Relaxed structures from a DFT study of H2S adsorbed on aminated monoclinic HfO2(001), with 3.8 bridging NH2 and 3.8 bridging OH per nm²

They can include metastable forms and reference structures, such as a clean host or a free molecule. Learned potentials proposed many of the starting structures, and made any amorphous part.

A slab (H26Hf32N8O64S), relaxed in r2SCAN+rVV10 with the first 40 atoms held:
131
Lattice="10.179 0 0 0 10.3684 0 0 0 29" pbc="T T F"
H 4.284 1.05 5.001
H 9.373 1.047 5
H 4.287 6.232 5
H 9.374 6.232 5.001
H 3.098 2.048 5.49
H 8.188 2.046 5.488
H 3.101 7.231 5.486
H 8.187 7.23 5.488
N 3.767 1.36 5.815
N 8.857 1.359 5.814
N 3.769 6.543 5.813
N 8.856 6.543 5.814
O 4.429 3.962 6.258
O 9.518 3.962 6.258
O 4.428 9.146 6.258
O 9.518 9.146 6.258
H 0.518 0.019 6.366
H 5.608 0.019 6.365
H 0.519 5.203 6.365
H 5.607 5.203 6.369
O 1.145 0.739 6.639
O 6.234 0.739 6.64
O 1.146 5.925 6.638
O 6.234 5.923 6.642
Hf 2.993 4.974 7.156
Hf 8.082 4.974 7.157
Hf 2.992 10.159 7.157
Hf 8.082 10.158 7.157
Hf 5.071 2.413 7.383
Hf 10.161 2.412 7.382
Hf 5.071 7.597 7.383
Hf 10.16 7.596 7.383
O 1.775 3.385 7.637
O 6.864 3.384 7.637
O 1.775 8.568 7.637
O 6.864 8.569 7.637
O 3.574 1.24 8.471
O 8.664 1.239 8.471
O 3.574 6.424 8.47
O 8.663 6.423 8.471
O 4.038 3.897 8.773
O 9.128 3.896 8.772
O 4.037 9.082 8.777
O 9.13 9.081 8.774
O 0.784 1.689 9.329
O 5.87 1.692 9.329
O 0.781 6.875 9.327
O 5.871 6.876 9.329
Hf 2.465 2.776 9.657
Hf 7.554 2.775 9.655
Hf 2.461 7.962 9.659
Hf 7.554 7.961 9.655
Hf 4.697 0.224 10.111
Hf 9.794 0.22 10.113
Hf 4.695 5.409 10.109
Hf 9.787 5.406 10.107
O 1.319 4.299 10.366
O 6.408 4.3 10.364
O 1.324 9.484 10.378
O 6.412 9.489 10.361
O 8.22 1.332 11.048
O 3.125 6.52 11.047
O 8.217 6.517 11.044
O 3.126 1.333 11.054
O 3.623 3.837 11.327
O 8.71 3.839 11.325
O 3.626 9.028 11.341
O 8.717 9.022 11.328
O 0.342 0.866 12.023
O 5.43 0.867 12.013
O 0.341 6.053 12.009
O 5.423 6.051 12.013
Hf 2.058 4.949 12.265
Hf 7.142 4.952 12.259
Hf 2.068 10.138 12.289
Hf 7.143 10.128 12.263
Hf 4.282 2.395 12.723
Hf 9.368 2.397 12.715
Hf 4.285 7.591 12.726
Hf 9.386 7.586 12.716
O 0.88 3.471 13.029
O 5.977 3.469 13.031
O 0.905 8.647 13.034
O 6 8.625 13.007
O 2.711 1.285 13.632
O 7.785 1.273 13.613
O 2.707 6.465 13.611
O 7.808 6.458 13.604
O 3.18 3.941 13.891
O 8.27 3.94 13.893
O 3.202 9.143 13.935
O 8.284 9.122 13.894
O 4.96 1.822 14.746
O 10.022 1.825 14.745
O 4.97 6.983 14.743
O 10.054 6.998 14.749
Hf 1.655 2.76 14.973
Hf 6.764 2.763 14.968
Hf 1.684 7.944 14.987
Hf 6.777 7.916 14.964
Hf 8.841 0.202 15.22
Hf 3.748 5.391 15.219
Hf 8.847 5.391 15.219
Hf 3.74 0.246 15.307
O 5.62 9.597 15.622
O 5.613 4.443 15.696
O 0.52 4.453 15.703
O 0.509 9.632 15.677
H 6.247 10.316 15.886
H 1.15 5.17 15.988
H 6.237 5.163 15.983
H 1.13 10.365 15.963
O 2.213 1.214 16.133
O 7.393 1.215 16.143
O 2.317 6.396 16.136
O 7.408 6.39 16.134
N 2.984 3.802 16.534
N 8.07 3.807 16.548
N 8.068 8.993 16.549
N 2.951 8.987 16.573
H 3.652 3.092 16.81
H 8.742 3.12 16.869
H 3.62 8.297 16.896
H 8.741 8.303 16.863
H 2.475 4.072 17.367
H 7.564 4.128 17.364
H 2.431 9.285 17.391
H 7.537 9.266 17.368
H 6.148 1.155 17.563
S 4.904 0.897 18.075
H 4.712 2.176 18.443

A slab (H26Hf32N8O64S), relaxed in r2SCAN+rVV10 with the first 40 atoms held:
131
Lattice="10.179 0 0 0 10.3684 0 0 0 29" pbc="T T F"
H 4.284 1.05 5.001
H 9.373 1.047 5
H 4.287 6.232 5
H 9.374 6.232 5.001
H 3.098 2.048 5.49
H 8.188 2.046 5.488
H 3.101 7.231 5.486
H 8.187 7.23 5.488
N 3.767 1.36 5.815
N 8.857 1.359 5.814
N 3.769 6.543 5.813
N 8.856 6.543 5.814
O 4.429 3.962 6.258
O 9.518 3.962 6.258
O 4.428 9.146 6.258
O 9.518 9.146 6.258
H 0.518 0.019 6.366
H 5.608 0.019 6.365
H 0.519 5.203 6.365
H 5.607 5.203 6.369
O 1.145 0.739 6.639
O 6.234 0.739 6.64
O 1.146 5.925 6.638
O 6.234 5.923 6.642
Hf 2.993 4.974 7.156
Hf 8.082 4.974 7.157
Hf 2.992 10.159 7.157
Hf 8.082 10.158 7.157
Hf 5.071 2.413 7.383
Hf 10.161 2.412 7.382
Hf 5.071 7.597 7.383
Hf 10.16 7.596 7.383
O 1.775 3.385 7.637
O 6.864 3.384 7.637
O 1.775 8.568 7.637
O 6.864 8.569 7.637
O 3.574 1.24 8.471
O 8.664 1.239 8.471
O 3.574 6.424 8.47
O 8.663 6.423 8.471
O 4.038 3.897 8.773
O 9.129 3.896 8.772
O 4.037 9.082 8.778
O 9.13 9.081 8.774
O 0.783 1.689 9.329
O 5.87 1.692 9.329
O 0.781 6.875 9.327
O 5.871 6.877 9.329
Hf 2.465 2.776 9.657
Hf 7.554 2.774 9.654
Hf 2.461 7.963 9.66
Hf 7.554 7.961 9.655
Hf 4.697 0.224 10.111
Hf 9.794 0.22 10.113
Hf 4.695 5.409 10.109
Hf 9.787 5.406 10.107
O 1.32 4.299 10.366
O 6.408 4.301 10.363
O 1.325 9.485 10.378
O 6.413 9.49 10.36
O 8.22 1.332 11.048
O 3.125 6.52 11.047
O 8.217 6.517 11.043
O 3.126 1.333 11.054
O 3.623 3.837 11.328
O 8.71 3.839 11.325
O 3.626 9.028 11.343
O 8.718 9.022 11.327
O 0.342 0.866 12.023
O 5.43 0.867 12.014
O 5.422 6.049 12.012
O 0.341 6.053 12.009
Hf 2.058 4.95 12.265
Hf 7.142 4.952 12.258
Hf 2.069 10.139 12.29
Hf 7.143 10.128 12.263
Hf 4.282 2.396 12.724
Hf 9.369 2.397 12.714
Hf 4.285 7.589 12.726
Hf 9.386 7.587 12.715
O 0.881 3.471 13.028
O 5.978 3.469 13.03
O 0.907 8.646 13.033
O 6.001 8.621 13.002
O 2.713 1.285 13.632
O 7.784 1.273 13.613
O 2.705 6.464 13.612
O 7.808 6.458 13.602
O 3.18 3.941 13.893
O 8.271 3.941 13.891
O 3.202 9.143 13.94
O 8.284 9.123 13.893
O 4.96 1.825 14.749
O 10.019 1.828 14.746
O 4.971 6.979 14.741
O 10.053 7 14.749
Hf 1.655 2.761 14.976
Hf 6.767 2.763 14.964
Hf 1.682 7.948 14.986
Hf 6.777 7.915 14.96
Hf 8.838 0.204 15.22
Hf 3.746 5.391 15.221
Hf 8.844 5.393 15.218
Hf 3.743 0.248 15.311
O 5.619 9.59 15.612
O 5.609 4.438 15.698
O 0.519 4.458 15.699
O 0.507 9.633 15.676
H 6.235 10.304 15.908
H 1.128 0.001 15.956
H 1.146 5.175 15.987
H 6.232 5.157 15.99
O 2.206 1.21 16.127
O 7.389 1.215 16.146
O 2.319 6.407 16.138
O 7.407 6.392 16.135
N 2.97 3.809 16.541
N 8.07 3.807 16.544
N 8.067 8.993 16.548
N 2.951 8.997 16.588
H 3.634 3.111 16.855
H 8.744 3.12 16.862
H 3.598 8.285 16.907
H 8.738 8.302 16.864
H 2.453 4.101 17.362
H 7.561 4.119 17.363
H 2.407 9.282 17.394
H 7.54 9.275 17.366
H 6.125 1.206 17.567
S 4.851 1.128 18.062
H 4.985 10.207 18.408

A slab (H26Hf32N8O64S), relaxed in r2SCAN+rVV10 with the first 40 atoms held:
131
Lattice="10.179 0 0 0 10.3684 0 0 0 29" pbc="T T F"
H 4.284 1.05 5.001
H 9.373 1.047 5
H 4.287 6.232 5
H 9.374 6.232 5.001
H 3.098 2.048 5.49
H 8.188 2.046 5.488
H 3.101 7.231 5.486
H 8.187 7.23 5.488
N 3.767 1.36 5.815
N 8.857 1.359 5.814
N 3.769 6.543 5.813
N 8.856 6.543 5.814
O 4.429 3.962 6.258
O 9.518 3.962 6.258
O 4.428 9.146 6.258
O 9.518 9.146 6.258
H 0.518 0.019 6.366
H 5.608 0.019 6.365
H 0.519 5.203 6.365
H 5.607 5.203 6.369
O 1.145 0.739 6.639
O 6.234 0.739 6.64
O 1.146 5.925 6.638
O 6.234 5.923 6.642
Hf 2.993 4.974 7.156
Hf 8.082 4.974 7.157
Hf 2.992 10.159 7.157
Hf 8.082 10.158 7.157
Hf 5.071 2.413 7.383
Hf 10.161 2.412 7.382
Hf 5.071 7.597 7.383
Hf 10.16 7.596 7.383
O 1.775 3.385 7.637
O 6.864 3.384 7.637
O 1.775 8.568 7.637
O 6.864 8.569 7.637
O 3.574 1.24 8.471
O 8.664 1.239 8.471
O 3.574 6.424 8.47
O 8.663 6.423 8.471
O 4.037 3.897 8.777
O 9.13 3.897 8.774
O 4.038 9.082 8.773
O 9.128 9.081 8.773
O 0.782 1.69 9.326
O 5.871 1.692 9.329
O 0.783 6.873 9.329
O 5.87 6.877 9.329
Hf 2.461 2.778 9.659
Hf 7.554 2.776 9.655
Hf 2.465 7.96 9.657
Hf 7.554 7.959 9.655
Hf 4.696 0.224 10.109
Hf 9.786 0.223 10.108
Hf 4.697 5.408 10.11
Hf 9.793 5.404 10.113
O 1.323 4.3 10.377
O 6.413 4.306 10.36
O 1.318 9.482 10.368
O 6.409 9.485 10.364
O 3.126 1.336 11.046
O 8.218 1.333 11.044
O 8.22 6.516 11.047
O 3.126 6.517 11.054
O 3.626 3.844 11.34
O 8.718 3.838 11.328
O 3.622 9.022 11.328
O 8.711 9.023 11.328
O 0.342 0.87 12.009
O 5.423 0.864 12.014
O 5.43 6.05 12.012
O 0.342 6.052 12.022
Hf 7.145 4.945 12.263
Hf 2.067 4.955 12.287
Hf 2.057 10.133 12.265
Hf 7.141 10.132 12.263
Hf 4.286 2.406 12.722
Hf 9.383 2.402 12.716
Hf 4.284 7.58 12.723
Hf 9.371 7.583 12.717
O 6 3.44 13.005
O 0.904 3.464 13.033
O 5.979 8.65 13.03
O 0.882 8.656 13.034
O 2.705 1.281 13.609
O 7.807 1.272 13.604
O 2.709 6.467 13.634
O 7.79 6.458 13.611
O 8.283 3.938 13.893
O 3.202 3.956 13.932
O 3.181 9.126 13.894
O 8.271 9.121 13.897
O 4.97 1.804 14.741
O 10.053 1.814 14.75
O 4.959 7.005 14.737
O 10.029 7.009 14.753
Hf 6.778 2.735 14.962
Hf 1.68 2.763 14.982
Hf 1.662 7.944 14.98
Hf 6.765 7.937 14.978
Hf 3.747 0.215 15.214
Hf 8.843 0.205 15.222
Hf 8.834 5.393 15.222
Hf 3.753 5.424 15.297
O 5.627 4.413 15.624
O 0.513 4.451 15.682
O 0.522 9.639 15.704
O 5.607 9.626 15.691
H 6.239 5.132 15.929
H 1.134 5.183 15.963
H 6.231 10.342 15.984
H 1.148 10.359 15.987
O 2.317 1.225 16.135
O 7.406 1.208 16.135
O 2.238 6.403 16.145
O 7.383 6.391 16.142
N 8.078 3.803 16.546
N 2.977 9.005 16.539
N 2.961 3.809 16.579
N 8.07 8.991 16.551
H 3.685 8.347 16.838
H 3.614 3.103 16.897
H 8.75 3.11 16.854
H 8.737 8.298 16.87
H 2.406 4.078 17.383
H 7.555 4.082 17.368
H 2.472 9.294 17.369
H 7.549 9.293 17.367
S 4.801 6.422 17.987
H 5.638 5.449 18.377
H 3.756 5.912 18.657
